Relaxed point defects in LuMg2 (P4/nmm)

Each is one defect in a periodic cell, named by the atoms that it adds and removes. Nearby atoms may have rearranged, and its site needn't be the most stable one. Unless it was free, the lattice is the bulk crystal's, which may come from another functional.

One interstitial H atom (HLu4Mg8), relaxed in PBE with the lattice free:
13
Lattice="-3.5539 -3.5539 0 -7.1078 -3.5539 11.9532 14.2156 14.2156 -23.9065" pbc="T T T"
Lu 11.498 11.572 -22.815
Mg 9.707 9.835 -20.688
Mg 7.962 8.018 -18.898
Mg 9.707 9.827 -17.037
Mg 7.971 8.018 -15.246
Lu 6.154 6.255 -13.12
Lu 4.363 4.464 -10.862
Mg 2.6 2.647 -8.735
Mg 0.791 0.91 -6.945
Mg 2.6 2.655 -5.084
Mg 0.782 0.91 -3.293
Lu -0.954 -0.881 -1.167
H -0.954 0.91 -0.037
